Relaxed surfaces of CsTh2Ga5 (R-3m)

Miller indices refer to the conventional cell with roughly a = 4.2 Å, c = 82.2 Å. A slab's termination, or an adsorbate's site, needn't be the most stable one. Unless it was free, the lattice is the bulk crystal's, which may come from another functional.

A (0001) slab (2 Cs, 10 Ga and 4 Th atoms), relaxed in r2SCAN+rVV10:
16
Lattice="4.2527 0 0 -2.1263 3.6829 0 0 0 39.061" pbc="T T F"
Cs 0 0 8.236
Ga 2.126 1.228 11.114
Ga 0 2.455 11.115
Th 0 0 13.171
Ga 2.126 1.228 15.287
Ga 0 2.455 15.289
Th 0 0 17.415
Ga 2.126 1.228 19.53
Ga 0 2.455 19.531
Th 0 0 21.646
Ga 2.126 1.228 23.772
Ga 0 2.455 23.774
Th 0 0 25.89
Ga 2.126 1.228 27.946
Ga 0 2.455 27.947
Cs 0 0 30.825

A (0 1 -1 11) slab (8 Cs, 40 Ga and 16 Th atoms), relaxed in r2SCAN+rVV10 with the first 24 atoms held:
64
Lattice="4.2527 0 0 2.1263 31.0105 0 0 0 28.9225" pbc="T T F"
Th 2.126 26.499 12.067
Ga 4.253 24.061 12.251
Ga 4.253 2.235 12.603
Cs 2.126 5.397 12.769
Cs 2.126 11.179 12.838
Ga 4.253 14.341 13.004
Ga 2.126 23.526 13.356
Th 4.253 21.088 13.54
Ga 2.126 1.7 13.708
Ga 2.126 18.632 13.716
Th 2.126 30.325 13.918
Ga 4.253 27.886 14.102
Ga 4.253 18.096 14.821
Th 2.126 15.658 15.005
Ga 4.253 13.272 15.215
Ga 2.126 27.351 15.206
Th 4.253 24.895 15.382
Ga 2.126 22.457 15.567
Ga 2.126 0.632 15.918
Cs 4.253 3.794 16.084
Cs 4.253 9.575 16.154
Ga 2.126 12.737 16.319
Ga 4.253 21.922 16.671
Th 2.126 19.484 16.856
Ga 4.253 21.429 8.209
Cs 4.253 6.639 8.29
Th 2.126 19.105 8.434
Ga 4.253 16.991 8.512
Ga 2.126 30.503 8.551
Ga 2.126 25.991 8.892
Th 4.253 28.173 8.872
Cs 4.253 13.276 9
Ga 2.126 4.011 9.595
Ga 2.126 16.259 9.683
Ga 4.253 25.115 9.919
Ga 4.253 2.893 10.026
Th 2.126 22.689 10.268
Ga 4.253 20.302 10.451
Th 2.126 0.824 10.7
Ga 2.126 29.478 10.838
Ga 2.126 19.739 11.544
Th 4.253 17.263 11.731
Ga 2.126 14.886 11.831
Ga 4.253 28.899 11.917
Ga 4.253 17.084 17.005
Ga 4.253 0.086 17.091
Th 4.253 28.72 17.191
Ga 2.126 26.244 17.379
Ga 2.126 16.504 18.084
Th 4.253 14.149 18.222
Ga 4.253 25.68 18.471
Th 2.126 23.294 18.654
Ga 2.126 12.079 18.896
Ga 4.253 20.868 19.003
Ga 2.126 29.723 19.24
Ga 4.253 10.961 19.328
Cs 2.126 1.696 19.923
Ga 2.126 19.991 20.03
Th 4.253 17.81 20.05
Ga 2.126 15.48 20.372
Ga 4.253 28.991 20.41
Th 2.126 26.878 20.489
Cs 2.126 8.334 20.632
Ga 4.253 24.554 20.713

A (1 0 -1 10) slab (8 Cs, 40 Ga and 16 Th atoms), relaxed in r2SCAN+rVV10 with the first 28 atoms held:
64
Lattice="4.2527 0 0 0 30.4959 0 0 0 28.7909" pbc="T T F"
Th 0 2.861 11.833
Th 2.126 24.112 11.875
Ga 2.126 5.238 12.129
Ga 0 26.543 12.148
Cs 0 14.184 12.218
Ga 2.126 17.351 12.167
Cs 2.126 8.898 13.202
Ga 0 5.732 13.253
Ga 0 17.844 13.291
Ga 2.126 27.036 13.272
Th 0 29.467 13.544
Th 2.126 20.222 13.586
Ga 2.126 1.419 13.808
Ga 0 22.653 13.858
Ga 0 1.912 14.933
Ga 2.126 23.146 14.983
Th 2.126 4.344 15.205
Th 0 25.595 15.247
Ga 0 6.721 15.5
Ga 0 18.834 15.538
Ga 2.126 28.025 15.519
Cs 2.126 15.667 15.589
Ga 2.126 7.214 16.624
Cs 0 10.381 16.573
Ga 0 28.519 16.643
Ga 2.126 19.327 16.662
Th 2.126 0.453 16.915
Th 0 21.704 16.958
Cs 2.126 13.157 7.65
Ga 2.126 20.245 8.215
Ga 0 29.344 8.201
Th 2.126 1.172 8.524
Th 0 22.559 8.622
Ga 0 3.294 8.653
Ga 2.126 24.739 8.721
Ga 0 15.691 9.094
Cs 0 6.987 9.315
Ga 2.126 16.782 9.574
Ga 0 25.572 9.782
Ga 2.126 3.981 9.871
Th 2.126 27.989 10.21
Th 0 18.829 10.314
Ga 2.126 21.18 10.539
Ga 0 30.368 10.485
Ga 2.126 0.394 11.598
Ga 0 21.718 11.64
Ga 0 2.848 17.151
Ga 2.126 24.171 17.193
Ga 2.126 3.386 18.251
Ga 0 24.694 18.305
Th 0 5.736 18.477
Th 2.126 27.072 18.58
Ga 2.126 20.585 18.92
Ga 0 29.489 19.009
Ga 2.126 7.783 19.217
Cs 0 17.579 19.476
Ga 0 8.874 19.697
Ga 0 21.271 20.138
Ga 2.126 30.323 20.07
Th 0 2.007 20.169
Th 2.126 23.394 20.267
Ga 2.126 4.32 20.576
Ga 0 25.717 20.59
Cs 2.126 11.409 21.141
